Relaxed structures from a DFT study of an adlayer of atomic H on Si-terminated Mo5Si3(110)

They can include metastable forms and reference structures, such as a clean host or a free molecule. Learned potentials proposed many of the starting structures, and made any amorphous part.

A slab (H10Mo30Si24), relaxed in rev-vdW-DF2 with the first 21 atoms held:
64
Lattice="10.0396 0 0 -0.743 10.012 0 0 0 22.5" pbc="T T F"
Si 9.141 0.834 6
Si 7.344 2.503 6
Si 5.547 4.172 6
Si 3.75 5.84 6
Si 1.953 7.509 6
Si 0.156 9.178 6
Mo 6.842 0.161 7.01
Mo 1.4 1.508 7.01
Mo 3.248 3.498 7.01
Mo 7.846 4.845 7.01
Mo -0.346 6.835 7.01
Mo 4.251 8.183 7.01
Si 4.121 0.834 7.129
Si 0.527 4.172 7.129
Si 6.973 7.509 7.129
Mo 8.93 2.409 8.058
Mo 5.758 2.597 8.058
Mo 5.335 5.746 8.058
Mo 2.164 5.935 8.058
Mo 1.741 9.083 8.058
Mo 8.61 9.272 8.058
Mo 5.002 0.016 9.42
Si 0.752 0.822 9.383
Si 7.482 0.849 9.39
Mo 3.229 1.662 9.39
Mo 1.412 3.35 9.403
Si 7.209 4.149 9.383
Si 3.884 4.195 9.383
Mo -0.358 4.993 9.403
Mo 7.863 6.681 9.39
Si 0.301 7.521 9.383
Si 3.612 7.493 9.39
Mo 6.09 8.327 9.418
Mo 8.944 2.425 10.817
Mo 5.727 2.585 10.812
Mo 5.365 5.758 10.814
Mo 2.148 5.918 10.817
Mo 1.751 9.114 10.812
Mo 8.6 9.24 10.813
Mo 6.809 0.125 11.747
Si 4.069 0.882 11.706
Mo 1.445 1.567 11.749
Mo 3.192 3.448 11.749
Si 0.526 4.172 11.717
Mo 7.902 4.894 11.748
Mo -0.391 6.775 11.749
Si 7.024 7.461 11.704
Mo 4.283 8.217 11.747
Si 9.141 0.832 12.826
Si 7.339 2.503 12.826
Si 5.547 4.172 12.828
Si 3.751 5.839 12.827
Si 1.952 7.513 12.827
H 5.88 8.523 12.838
Si 0.155 9.178 12.828
H 4.463 9.838 12.834
H 2.289 2.533 13.154
H 8.802 5.808 13.153
H 9.132 0.828 14.327
H 7.333 2.494 14.327
H 5.548 4.176 14.328
H 3.755 5.849 14.327
H 1.961 7.521 14.327
H 0.151 9.176 14.328

A slab (H10Mo30Si24), relaxed in rev-vdW-DF2 with the first 21 atoms held:
64
Lattice="10.0396 0 0 -0.743 10.012 0 0 0 22.5" pbc="T T F"
Si 9.141 0.834 6
Si 7.344 2.503 6
Si 5.547 4.172 6
Si 3.75 5.84 6
Si 1.953 7.509 6
Si 0.156 9.178 6
Mo 6.842 0.161 7.01
Mo 1.4 1.508 7.01
Mo 3.248 3.498 7.01
Mo 7.846 4.845 7.01
Mo -0.346 6.835 7.01
Mo 4.251 8.183 7.01
Si 4.121 0.834 7.129
Si 0.527 4.172 7.129
Si 6.973 7.509 7.129
Mo 8.93 2.409 8.058
Mo 5.758 2.597 8.058
Mo 5.335 5.746 8.058
Mo 2.164 5.935 8.058
Mo 1.741 9.083 8.058
Mo 8.61 9.272 8.058
Si 0.792 0.834 9.39
Si 7.453 0.847 9.387
Mo 3.253 1.671 9.407
Mo 1.424 3.35 9.415
Si 3.895 4.205 9.382
Si 7.166 4.169 9.375
Mo -0.365 4.976 9.375
Mo 7.876 6.689 9.414
Si 0.308 7.501 9.411
Si 3.596 7.48 9.394
Mo 6.091 8.337 9.417
Mo 4.25 10.004 9.418
Mo 8.935 2.43 10.742
Mo 5.755 2.555 10.849
Mo 5.35 5.777 10.81
Mo 2.127 5.922 10.844
Mo 8.618 9.297 10.777
Mo 1.726 9.116 10.87
Si 4.105 0.848 11.72
Mo 3.209 3.47 11.732
Si 0.514 4.2 11.713
Mo 7.891 4.883 11.706
Si 6.985 7.5 11.724
Mo 4.342 8.242 11.75
Mo 6.814 0.085 11.805
Mo 1.424 1.653 11.822
Mo -0.428 6.796 11.844
Si 9.096 0.824 12.719
Si 7.413 2.546 12.841
Si 5.565 4.175 12.817
Si 3.765 5.839 12.831
Si 2.09 7.568 12.831
Si 0.111 9.115 12.855
H 8.813 5.737 13.135
H 2.392 2.514 13.159
H 5.162 9.177 13.175
H 0.346 1.574 13.419
H -0.489 7.582 13.434
H 7.405 2.606 14.343
H 5.571 4.164 14.317
H 3.751 5.815 14.332
H 1.916 7.546 14.32
H 0.237 9.393 14.321

A slab (H12Mo30Si24), relaxed in rev-vdW-DF2 with the first 21 atoms held:
66
Lattice="10.0396 0 0 -0.743 10.012 0 0 0 22.5" pbc="T T F"
Si 9.141 0.834 6
Si 7.344 2.503 6
Si 5.547 4.172 6
Si 3.75 5.84 6
Si 1.953 7.509 6
Si 0.156 9.178 6
Mo 6.842 0.161 7.01
Mo 1.4 1.508 7.01
Mo 3.248 3.498 7.01
Mo 7.846 4.845 7.01
Mo -0.346 6.835 7.01
Mo 4.251 8.183 7.01
Si 4.121 0.834 7.129
Si 0.527 4.172 7.129
Si 6.973 7.509 7.129
Mo 8.93 2.409 8.058
Mo 5.758 2.597 8.058
Mo 5.335 5.746 8.058
Mo 2.164 5.935 8.058
Mo 1.741 9.083 8.058
Mo 8.61 9.272 8.058
Si 0.754 0.821 9.377
Si 7.464 0.856 9.404
Mo 3.245 1.658 9.409
Mo 1.428 3.352 9.404
Si 3.887 4.214 9.387
Si 7.199 4.159 9.368
Mo -0.361 4.982 9.38
Mo 7.874 6.686 9.409
Si 0.292 7.506 9.402
Si 3.612 7.497 9.419
Mo 6.101 8.33 9.373
Mo 4.272 10.008 9.421
Mo 8.951 2.433 10.822
Mo 5.735 2.61 10.786
Mo 5.359 5.792 10.827
Mo 1.714 9.109 10.816
Mo 8.579 9.277 10.812
Mo 2.137 5.936 10.862
Si 4.145 0.827 11.726
Mo 1.489 1.602 11.728
Si 0.522 4.199 11.694
Mo 7.901 4.93 11.694
Si 6.959 7.543 11.709
Mo 6.839 0.21 11.813
Mo 3.228 3.435 11.751
Mo -0.427 6.83 11.834
Mo 4.27 8.23 11.82
Si 9.249 0.879 12.824
Si 7.38 2.539 12.834
Si 5.572 4.179 12.82
Si 3.745 5.753 12.828
Si 2.047 7.542 12.85
Si 0.21 9.233 12.86
H 8.797 5.79 13.133
H 5.352 9.061 13.07
H 2.318 2.535 13.153
H 6.673 0.857 13.432
H -0.476 7.671 13.397
H 3.616 8.35 13.443
H 9.133 0.876 14.319
H 7.551 2.7 14.313
H 5.638 4.242 14.319
H 3.759 5.892 14.32
H 1.819 7.393 14.319
H 0.398 9.362 14.346

A slab (H12Mo30Si24), relaxed in rev-vdW-DF2 with the first 21 atoms held:
66
Lattice="10.0396 0 0 -0.743 10.012 0 0 0 22.5" pbc="T T F"
Si 9.141 0.834 6
Si 7.344 2.503 6
Si 5.547 4.172 6
Si 3.75 5.84 6
Si 1.953 7.509 6
Si 0.156 9.178 6
Mo 6.842 0.161 7.01
Mo 1.4 1.508 7.01
Mo 3.248 3.498 7.01
Mo 7.846 4.845 7.01
Mo -0.346 6.835 7.01
Mo 4.251 8.183 7.01
Si 4.121 0.834 7.129
Si 0.527 4.172 7.129
Si 6.973 7.509 7.129
Mo 8.93 2.409 8.058
Mo 5.758 2.597 8.058
Mo 5.335 5.746 8.058
Mo 2.164 5.935 8.058
Mo 1.741 9.083 8.058
Mo 8.61 9.272 8.058
Si 0.784 0.821 9.402
Si 7.468 0.835 9.398
Mo 3.261 1.671 9.389
Mo 1.418 3.339 9.415
Si 3.874 4.223 9.37
Si 7.2 4.163 9.363
Mo -0.36 4.977 9.383
Mo 7.886 6.696 9.419
Si 0.296 7.518 9.414
Si 3.584 7.489 9.389
Mo 6.087 8.32 9.387
Mo 4.266 10.01 9.411
Mo 8.924 2.419 10.818
Mo 5.746 2.6 10.785
Mo 5.365 5.777 10.797
Mo 2.125 5.925 10.847
Mo 1.733 9.123 10.852
Mo 8.597 9.302 10.851
Si 4.114 0.855 11.71
Mo 3.24 3.468 11.712
Si 0.519 4.193 11.708
Mo 7.888 4.939 11.688
Si 6.974 7.543 11.715
Mo 4.335 8.243 11.719
Mo 6.756 0.154 11.831
Mo 1.473 1.641 11.829
Mo -0.406 6.801 11.851
Si 9.201 0.852 12.848
Si 7.4 2.58 12.838
Si 5.571 4.183 12.811
Si 3.779 5.851 12.813
Si 2.115 7.574 12.824
Si 0.17 9.114 12.853
H 2.429 2.513 13.145
H 8.821 5.747 13.135
H 5.209 9.135 13.146
H 6.731 1.012 13.389
H 0.657 1.569 13.41
H -0.426 7.568 13.45
H 8.984 0.691 14.321
H 7.603 2.728 14.319
H 5.573 4.189 14.313
H 3.762 5.824 14.314
H 1.952 7.543 14.313
H 0.318 9.383 14.318

A slab (H12Mo30Si24), relaxed in rev-vdW-DF2 with the first 21 atoms held:
66
Lattice="10.0396 0 0 -0.743 10.012 0 0 0 22.5" pbc="T T F"
Si 9.141 0.834 6
Si 7.344 2.503 6
Si 5.547 4.172 6
Si 3.75 5.84 6
Si 1.953 7.509 6
Si 0.156 9.178 6
Mo 6.842 0.161 7.01
Mo 1.4 1.508 7.01
Mo 3.248 3.498 7.01
Mo 7.846 4.845 7.01
Mo -0.346 6.835 7.01
Mo 4.251 8.183 7.01
Si 4.121 0.834 7.129
Si 0.527 4.172 7.129
Si 6.973 7.509 7.129
Mo 8.93 2.409 8.058
Mo 5.758 2.597 8.058
Mo 5.335 5.746 8.058
Mo 2.164 5.935 8.058
Mo 1.741 9.083 8.058
Mo 8.61 9.272 8.058
Mo 5.018 0.014 9.412
Si 0.765 0.803 9.383
Si 7.48 0.836 9.406
Mo 3.25 1.678 9.409
Mo 1.404 3.341 9.384
Si 3.864 4.204 9.41
Si 7.206 4.166 9.364
Mo -0.352 4.996 9.38
Mo 7.882 6.699 9.407
Si 0.299 7.523 9.414
Si 3.593 7.484 9.401
Mo 6.084 8.317 9.382
Mo 8.939 2.441 10.823
Mo 5.772 2.611 10.79
Mo 5.369 5.761 10.828
Mo 1.754 9.12 10.83
Mo 8.587 9.29 10.835
Mo 2.146 5.921 10.879
Si 4.144 0.863 11.723
Mo 1.502 1.621 11.699
Si 0.546 4.199 11.693
Mo 7.949 4.967 11.675
Si 6.987 7.549 11.706
Mo 4.349 8.292 11.723
Mo 3.294 3.468 11.849
Mo 6.82 0.203 11.855
Mo -0.376 6.864 11.851
Si 9.291 0.92 12.823
Si 7.418 2.6 12.848
Si 3.828 5.979 12.826
Si 2.099 7.603 12.83
Si 5.639 4.246 12.851
Si 0.229 9.265 12.856
H 2.275 2.585 13.132
H 8.832 5.804 13.129
H 5.252 9.152 13.143
H 6.758 1.003 13.43
H 4.101 3.464 13.423
H -0.394 7.658 13.429
H 9.175 0.924 14.317
H 7.62 2.765 14.325
H 5.784 4.456 14.33
H 3.82 5.849 14.319
H 1.958 7.579 14.322
H 0.411 9.409 14.338

A slab (H14Mo30Si24), relaxed in rev-vdW-DF2 with the first 21 atoms held:
68
Lattice="10.0396 0 0 -0.743 10.012 0 0 0 22.5" pbc="T T F"
Si 9.141 0.834 6
Si 7.344 2.503 6
Si 5.547 4.172 6
Si 3.75 5.84 6
Si 1.953 7.509 6
Si 0.156 9.178 6
Mo 6.842 0.161 7.01
Mo 1.4 1.508 7.01
Mo 3.248 3.498 7.01
Mo 7.846 4.845 7.01
Mo -0.346 6.835 7.01
Mo 4.251 8.183 7.01
Si 4.121 0.834 7.129
Si 0.527 4.172 7.129
Si 6.973 7.509 7.129
Mo 8.93 2.409 8.058
Mo 5.758 2.597 8.058
Mo 5.335 5.746 8.058
Mo 2.164 5.935 8.058
Mo 1.741 9.083 8.058
Mo 8.61 9.272 8.058
Mo 5.02 0.011 9.415
Si 0.766 0.809 9.361
Si 7.478 0.855 9.392
Mo 3.241 1.669 9.416
Mo 1.404 3.337 9.369
Si 3.877 4.178 9.401
Si 7.214 4.166 9.399
Mo -0.341 5.003 9.358
Mo 7.871 6.679 9.428
Si 0.298 7.518 9.406
Si 3.604 7.496 9.4
Mo 6.083 8.33 9.422
Mo 8.951 2.458 10.817
Mo 5.762 2.604 10.827
Mo 5.336 5.753 10.808
Mo 1.753 9.106 10.816
Mo 8.585 9.288 10.776
Mo 2.155 5.894 10.852
Si 4.164 0.814 11.724
Mo 1.473 1.582 11.683
Si 0.526 4.191 11.671
Si 6.96 7.538 11.744
Mo 6.88 0.177 11.804
Mo 3.23 3.418 11.838
Mo 7.879 4.917 11.795
Mo -0.388 6.892 11.808
Mo 4.277 8.206 11.828
Si 9.206 0.874 12.81
Si 7.363 2.494 12.83
Si 3.774 5.882 12.83
Si 1.978 7.51 12.816
Si 0.195 9.229 12.836
Si 5.588 4.203 12.889
H 2.237 2.539 13.129
H 8.949 5.721 13.072
H 3.982 3.399 13.407
H 7.228 5.047 13.397
H 9.455 7.612 13.398
H 4.98 9.004 13.359
H 6.827 0.157 13.538
H 4.377 8.332 13.622
H 9.239 0.94 14.306
H 7.432 2.595 14.32
H 3.719 5.792 14.324
H 1.899 7.489 14.311
H 0.378 9.374 14.317
H 5.588 4.219 14.384

A slab (H14Mo30Si24), relaxed in rev-vdW-DF2 with the first 21 atoms held:
68
Lattice="10.0396 0 0 -0.743 10.012 0 0 0 22.5" pbc="T T F"
Si 9.141 0.834 6
Si 7.344 2.503 6
Si 5.547 4.172 6
Si 3.75 5.84 6
Si 1.953 7.509 6
Si 0.156 9.178 6
Mo 6.842 0.161 7.01
Mo 1.4 1.508 7.01
Mo 3.248 3.498 7.01
Mo 7.846 4.845 7.01
Mo -0.346 6.835 7.01
Mo 4.251 8.183 7.01
Si 4.121 0.834 7.129
Si 0.527 4.172 7.129
Si 6.973 7.509 7.129
Mo 8.93 2.409 8.058
Mo 5.758 2.597 8.058
Mo 5.335 5.746 8.058
Mo 2.164 5.935 8.058
Mo 1.741 9.083 8.058
Mo 8.61 9.272 8.058
Mo 5.029 0.022 9.424
Si 0.744 0.827 9.374
Si 7.468 0.851 9.423
Mo 3.235 1.659 9.359
Mo 1.425 3.348 9.406
Si 3.871 4.181 9.4
Si 7.22 4.154 9.415
Mo -0.339 5.002 9.373
Mo 7.878 6.672 9.4
Si 0.282 7.531 9.4
Si 3.605 7.495 9.379
Mo 6.099 8.321 9.397
Mo 8.929 2.447 10.838
Mo 5.325 5.762 10.803
Mo 2.146 5.954 10.829
Mo 1.75 9.133 10.808
Mo 8.598 9.279 10.811
Mo 5.715 2.636 10.868
Si 4.069 0.921 11.672
Mo 1.479 1.608 11.699
Si 0.513 4.212 11.685
Si 7.033 7.484 11.69
Mo 4.298 8.254 11.687
Mo 7.873 4.929 11.804
Mo -0.332 6.902 11.826
Mo 6.854 0.174 11.873
Mo 3.183 3.516 11.851
Si 9.276 0.898 12.822
Si 7.366 2.483 12.849
Si 3.819 5.917 12.85
Si 2.057 7.573 12.825
H 5.91 8.537 12.833
Si 0.212 9.232 12.84
H 4.451 9.849 12.772
Si 5.652 4.235 12.859
H 2.314 2.508 13.142
H 8.969 5.718 13.063
H 3.147 4.332 13.422
H 7.23 5.055 13.431
H 6.875 0.714 13.529
H -0.483 7.422 13.478
H 9.207 0.933 14.318
H 7.492 2.684 14.325
H 5.446 4.104 14.335
H 3.987 6.07 14.334
H 1.996 7.581 14.323
H 0.343 9.352 14.328

A slab (H14Mo30Si24), relaxed in rev-vdW-DF2 with the first 21 atoms held:
68
Lattice="10.0396 0 0 -0.743 10.012 0 0 0 22.5" pbc="T T F"
Si 9.141 0.834 6
Si 7.344 2.503 6
Si 5.547 4.172 6
Si 3.75 5.84 6
Si 1.953 7.509 6
Si 0.156 9.178 6
Mo 6.842 0.161 7.01
Mo 1.4 1.508 7.01
Mo 3.248 3.498 7.01
Mo 7.846 4.845 7.01
Mo -0.346 6.835 7.01
Mo 4.251 8.183 7.01
Si 4.121 0.834 7.129
Si 0.527 4.172 7.129
Si 6.973 7.509 7.129
Mo 8.93 2.409 8.058
Mo 5.758 2.597 8.058
Mo 5.335 5.746 8.058
Mo 2.164 5.935 8.058
Mo 1.741 9.083 8.058
Mo 8.61 9.272 8.058
Si 0.75 0.83 9.376
Si 7.492 0.839 9.376
Mo 1.42 3.342 9.395
Si 7.196 4.147 9.379
Si 3.877 4.197 9.376
Mo -0.361 4.996 9.404
Mo 7.861 6.684 9.404
Si 0.303 7.535 9.379
Si 3.624 7.484 9.376
Mo 6.08 8.337 9.395
Mo 5.008 0.011 9.482
Mo 3.234 1.658 9.482
Mo 8.929 2.436 10.799
Mo 5.697 2.53 10.796
Mo 5.363 5.747 10.8
Mo 2.137 5.934 10.799
Mo 1.804 9.149 10.796
Mo 8.611 9.244 10.8
Si 0.538 4.161 11.714
Mo 7.904 4.906 11.731
Mo -0.402 6.773 11.731
Si 6.963 7.518 11.712
Mo 6.894 0.14 11.774
Mo 1.351 1.525 11.773
Mo 3.228 3.546 11.773
Mo 4.276 8.133 11.774
Si 4.122 0.833 11.999
Si 9.142 0.835 12.84
Si 7.332 2.518 12.804
Si 5.565 4.162 12.805
Si 3.749 5.839 12.84
Si 1.937 7.52 12.805
Si 0.167 9.16 12.805
H 2.336 2.493 13.1
H 8.77 5.841 13.141
H 5.169 9.184 13.105
H 6.801 0.046 13.501
H 4.121 0.834 13.504
H 1.443 1.608 13.5
H 3.151 3.448 13.501
H 4.363 8.232 13.501
H 9.142 0.835 14.332
H 7.367 2.507 14.301
H 5.553 4.196 14.302
H 3.749 5.839 14.332
H 1.951 7.486 14.301
H 0.132 9.171 14.302

A slab (H16Mo30Si24), relaxed in rev-vdW-DF2 with the first 21 atoms held:
70
Lattice="10.0396 0 0 -0.743 10.012 0 0 0 22.5" pbc="T T F"
Si 9.141 0.834 6
Si 7.344 2.503 6
Si 5.547 4.172 6
Si 3.75 5.84 6
Si 1.953 7.509 6
Si 0.156 9.178 6
Mo 6.842 0.161 7.01
Mo 1.4 1.508 7.01
Mo 3.248 3.498 7.01
Mo 7.846 4.845 7.01
Mo -0.346 6.835 7.01
Mo 4.251 8.183 7.01
Si 4.121 0.834 7.129
Si 0.527 4.172 7.129
Si 6.973 7.509 7.129
Mo 8.93 2.409 8.058
Mo 5.758 2.597 8.058
Mo 5.335 5.746 8.058
Mo 2.164 5.935 8.058
Mo 1.741 9.083 8.058
Mo 8.61 9.272 8.058
Si 0.76 0.815 9.373
Si 7.473 0.851 9.354
Mo 1.417 3.334 9.39
Si 3.887 4.204 9.381
Si 7.219 4.158 9.398
Mo -0.366 4.995 9.388
Si 0.333 7.524 9.362
Si 3.609 7.492 9.361
Mo 5.003 0.011 9.453
Mo 3.241 1.664 9.488
Mo 7.869 6.707 9.453
Mo 6.077 8.328 9.456
Mo 8.931 2.382 10.784
Mo 5.717 2.564 10.814
Mo 5.418 5.79 10.805
Mo 2.17 5.921 10.792
Mo 1.773 9.15 10.798
Mo 8.559 9.205 10.781
Mo 6.849 0.158 11.724
Si 0.545 4.146 11.701
Mo -0.355 6.738 11.668
Mo 4.208 8.164 11.742
Mo 1.335 1.508 11.778
Mo 3.209 3.542 11.778
Mo 7.94 4.783 11.814
Si 4.118 0.835 11.989
Si 6.957 7.512 11.978
Si 9.111 0.789 12.824
Si 5.504 4.172 12.798
Si 3.775 5.873 12.824
Si 1.916 7.503 12.802
Si 0.113 9.119 12.782
Si 7.286 2.461 12.856
H 2.312 2.497 13.099
H 8.764 5.864 13.065
H 5.167 9.171 13.078
H 8.047 4.031 13.401
H 6.77 0.019 13.452
H 4.103 0.862 13.495
H 1.422 1.594 13.507
H 3.131 3.437 13.507
H 6.989 7.499 13.482
H 4.325 8.283 13.471
H 9.092 0.77 14.318
H 7.129 2.333 14.338
H 5.584 4.2 14.292
H 3.774 5.87 14.317
H 1.908 7.463 14.299
H 0.081 9.099 14.279

A slab (H16Mo30Si24), relaxed in rev-vdW-DF2 with the first 21 atoms held:
70
Lattice="10.0396 0 0 -0.743 10.012 0 0 0 22.5" pbc="T T F"
Si 9.141 0.834 6
Si 7.344 2.503 6
Si 5.547 4.172 6
Si 3.75 5.84 6
Si 1.953 7.509 6
Si 0.156 9.178 6
Mo 6.842 0.161 7.01
Mo 1.4 1.508 7.01
Mo 3.248 3.498 7.01
Mo 7.846 4.845 7.01
Mo -0.346 6.835 7.01
Mo 4.251 8.183 7.01
Si 4.121 0.834 7.129
Si 0.527 4.172 7.129
Si 6.973 7.509 7.129
Mo 8.93 2.409 8.058
Mo 5.758 2.597 8.058
Mo 5.335 5.746 8.058
Mo 2.164 5.935 8.058
Mo 1.741 9.083 8.058
Mo 8.61 9.272 8.058
Mo 5.022 0.018 9.395
Si 0.742 0.844 9.351
Si 7.459 0.862 9.444
Mo 3.231 1.641 9.365
Mo 1.43 3.351 9.399
Si 3.867 4.178 9.392
Si 7.217 4.157 9.407
Mo -0.346 4.997 9.367
Mo 7.866 6.677 9.412
Si 0.298 7.505 9.392
Si 3.624 7.513 9.446
Mo 6.091 8.34 9.396
Mo 8.947 2.453 10.836
Mo 5.294 5.758 10.794
Mo 1.744 9.095 10.806
Mo 8.61 9.303 10.755
Mo 5.726 2.629 10.855
Mo 2.147 5.938 10.855
Si 4.147 0.831 11.672
Mo 1.491 1.573 11.671
Si 0.511 4.206 11.676
Si 6.957 7.538 11.685
Mo 3.178 3.439 11.829
Mo 7.847 4.947 11.802
Mo -0.411 6.908 11.799
Mo 6.902 0.174 11.969
Mo 4.249 8.231 11.968
Si 9.252 0.907 12.839
Si 7.388 2.529 12.85
Si 0.196 9.225 12.837
Si 5.62 4.221 12.862
Si 3.75 5.815 12.9
Si 1.957 7.494 12.862
H 2.333 2.434 13.128
H 8.939 5.729 13.071
H 5.175 9.226 13.187
H 6.451 0.983 13.428
H 3.169 4.12 13.433
H 7.139 5.096 13.406
H 4.76 7.381 13.365
H 9.408 7.599 13.398
H 3.423 8.644 13.422
H 7.055 9.737 13.377
H 9.357 1.087 14.324
H 7.534 2.718 14.326
H 5.444 4.044 14.339
H 1.782 7.375 14.343
H 0.373 9.365 14.32
H 3.718 5.841 14.396

A slab (H16Mo30Si24), relaxed in rev-vdW-DF2 with the first 21 atoms held:
70
Lattice="10.0396 0 0 -0.743 10.012 0 0 0 22.5" pbc="T T F"
Si 9.141 0.834 6
Si 7.344 2.503 6
Si 5.547 4.172 6
Si 3.75 5.84 6
Si 1.953 7.509 6
Si 0.156 9.178 6
Mo 6.842 0.161 7.01
Mo 1.4 1.508 7.01
Mo 3.248 3.498 7.01
Mo 7.846 4.845 7.01
Mo -0.346 6.835 7.01
Mo 4.251 8.183 7.01
Si 4.121 0.834 7.129
Si 0.527 4.172 7.129
Si 6.973 7.509 7.129
Mo 8.93 2.409 8.058
Mo 5.758 2.597 8.058
Mo 5.335 5.746 8.058
Mo 2.164 5.935 8.058
Mo 1.741 9.083 8.058
Mo 8.61 9.272 8.058
Mo 5.017 0.003 9.385
Si 0.732 0.827 9.365
Si 7.459 0.857 9.422
Mo 3.228 1.643 9.378
Mo 1.429 3.349 9.404
Si 3.874 4.189 9.405
Si 7.212 4.152 9.376
Mo -0.352 4.998 9.393
Si 0.306 7.503 9.358
Si 3.615 7.497 9.377
Mo 7.862 6.674 9.465
Mo 6.101 8.335 9.492
Mo 8.949 2.414 10.814
Mo 5.722 2.637 10.808
Mo 5.366 5.8 10.821
Mo 2.16 5.946 10.811
Mo 1.718 9.116 10.763
Mo 8.563 9.213 10.78
Si 4.141 0.852 11.686
Mo 1.495 1.572 11.681
Si 0.533 4.183 11.707
Mo 4.14 8.256 11.74
Mo 7.913 4.816 11.765
Mo -0.291 6.839 11.761
Mo 6.796 0.26 11.911
Mo 3.198 3.499 11.855
Si 6.994 7.463 11.95
Si 9.211 0.885 12.825
Si 5.635 4.233 12.813
Si 3.809 5.875 12.834
Si 0.159 9.214 12.799
Si 7.369 2.543 12.862
Si 1.966 7.522 12.864
H 5.27 9.027 12.983
H 2.357 2.449 13.13
H 8.782 5.856 13.131
H 7.064 9.911 13.298
H 6.215 0.768 13.436
H 3.129 4.29 13.429
H 3.628 8.44 13.39
H 7.992 4.968 13.494
H -0.437 6.762 13.49
H 6.968 7.503 13.45
H 9.336 1.084 14.306
H 5.558 4.22 14.308
H 3.965 6.07 14.31
H 0.177 9.219 14.298
H 7.444 2.594 14.353
H 1.888 7.41 14.352

A slab (H16Mo30Si24), relaxed in rev-vdW-DF2 with the first 21 atoms held:
70
Lattice="10.0396 0 0 -0.743 10.012 0 0 0 22.5" pbc="T T F"
Si 9.141 0.834 6
Si 7.344 2.503 6
Si 5.547 4.172 6
Si 3.75 5.84 6
Si 1.953 7.509 6
Si 0.156 9.178 6
Mo 6.842 0.161 7.01
Mo 1.4 1.508 7.01
Mo 3.248 3.498 7.01
Mo 7.846 4.845 7.01
Mo -0.346 6.835 7.01
Mo 4.251 8.183 7.01
Si 4.121 0.834 7.129
Si 0.527 4.172 7.129
Si 6.973 7.509 7.129
Mo 8.93 2.409 8.058
Mo 5.758 2.597 8.058
Mo 5.335 5.746 8.058
Mo 2.164 5.935 8.058
Mo 1.741 9.083 8.058
Mo 8.61 9.272 8.058
Si 0.733 0.834 9.346
Si 7.484 0.833 9.42
Mo 3.22 1.637 9.427
Mo 1.412 3.354 9.391
Si 3.856 4.195 9.391
Si 7.195 4.156 9.391
Mo -0.368 5.006 9.397
Mo 7.855 6.676 9.41
Si 0.299 7.516 9.377
Si 3.631 7.477 9.372
Mo 6.082 8.335 9.391
Mo 5.011 0.015 9.502
Mo 8.908 2.445 10.814
Mo 5.671 2.542 10.798
Mo 5.336 5.733 10.826
Mo 2.132 5.957 10.798
Mo 1.817 9.139 10.79
Mo 8.668 9.255 10.773
Mo 1.412 1.604 11.651
Si 0.49 4.21 11.703
Si 6.988 7.512 11.704
Mo 3.151 3.544 11.806
Mo 7.845 4.875 11.797
Mo -0.342 6.875 11.804
Mo 4.273 8.121 11.765
Mo 6.994 0.092 11.895
Si 4.095 0.853 11.952
Si 9.239 0.89 12.839
Si 7.341 2.483 12.839
Si 5.574 4.129 12.816
Si 1.973 7.541 12.825
Si 0.239 9.25 12.8
Si 3.766 5.843 12.878
H 5.088 9.204 13.007
H 2.357 2.436 13.055
H 8.77 5.873 13.162
H 6.486 0.935 13.324
H 4.141 0.795 13.45
H 3.028 4.246 13.406
H 6.882 9.567 13.396
H 7.881 5.005 13.528
H -0.458 6.81 13.535
H 4.227 8.128 13.484
H 9.311 1.012 14.331
H 7.469 2.599 14.325
H 5.48 4.095 14.309
H 1.979 7.535 14.319
H 0.289 9.3 14.297
H 3.888 5.941 14.364

A slab (H20Mo30Si24), relaxed in rev-vdW-DF2 with the first 21 atoms held:
74
Lattice="10.0396 0 0 -0.743 10.012 0 0 0 22.5" pbc="T T F"
Si 9.141 0.834 6
Si 7.344 2.503 6
Si 5.547 4.172 6
Si 3.75 5.84 6
Si 1.953 7.509 6
Si 0.156 9.178 6
Mo 6.842 0.161 7.01
Mo 1.4 1.508 7.01
Mo 3.248 3.498 7.01
Mo 7.846 4.845 7.01
Mo -0.346 6.835 7.01
Mo 4.251 8.183 7.01
Si 4.121 0.834 7.129
Si 0.527 4.172 7.129
Si 6.973 7.509 7.129
Mo 8.93 2.409 8.058
Mo 5.758 2.597 8.058
Mo 5.335 5.746 8.058
Mo 2.164 5.935 8.058
Mo 1.741 9.083 8.058
Mo 8.61 9.272 8.058
Si 3.868 4.19 9.349
Si 0.746 0.841 9.364
Si 7.49 0.83 9.412
Mo 1.419 3.352 9.383
Si 7.216 4.146 9.355
Mo -0.365 4.996 9.391
Si 0.301 7.506 9.363
Si 3.636 7.496 9.402
Mo 6.087 8.335 9.432
Mo 5.013 0.015 9.456
Mo 3.227 1.655 9.468
Mo 7.862 6.684 9.465
Mo 8.933 2.427 10.805
Mo 5.72 2.57 10.768
Mo 5.342 5.718 10.76
Mo 2.158 5.938 10.801
Mo 1.782 9.115 10.759
Mo 8.642 9.232 10.786
Mo 1.361 1.558 11.743
Mo 3.227 3.54 11.749
Si 0.533 4.169 11.704
Mo 7.867 4.807 11.751
Mo -0.268 6.763 11.762
Mo 6.904 0.186 11.869
Si 4.123 0.852 11.908
Si 6.891 7.482 11.854
Mo 4.221 8.137 11.868
H 8.937 8.269 12.463
Si 5.548 4.168 12.794
Si 0.326 9.347 12.833
Si 9.172 0.882 12.853
Si 7.336 2.523 12.851
Si 3.746 5.817 12.853
Si 1.93 7.505 12.87
H 5.171 9.188 13.025
H 2.475 2.68 13.225
H 8.674 5.669 13.201
H 6.388 0.962 13.322
H 4.736 7.371 13.326
H 7.049 7.4 13.345
H 3.421 8.615 13.313
H 6.989 9.732 13.31
H 4.079 0.895 13.408
H 1.506 1.54 13.475
H 3.126 3.339 13.522
H 7.997 4.995 13.511
H -0.196 6.54 13.474
H 9.245 0.977 14.343
H 7.45 2.607 14.341
H 5.545 4.167 14.293
H 3.627 5.733 14.343
H 0.135 9.162 14.302
H 1.896 7.431 14.362
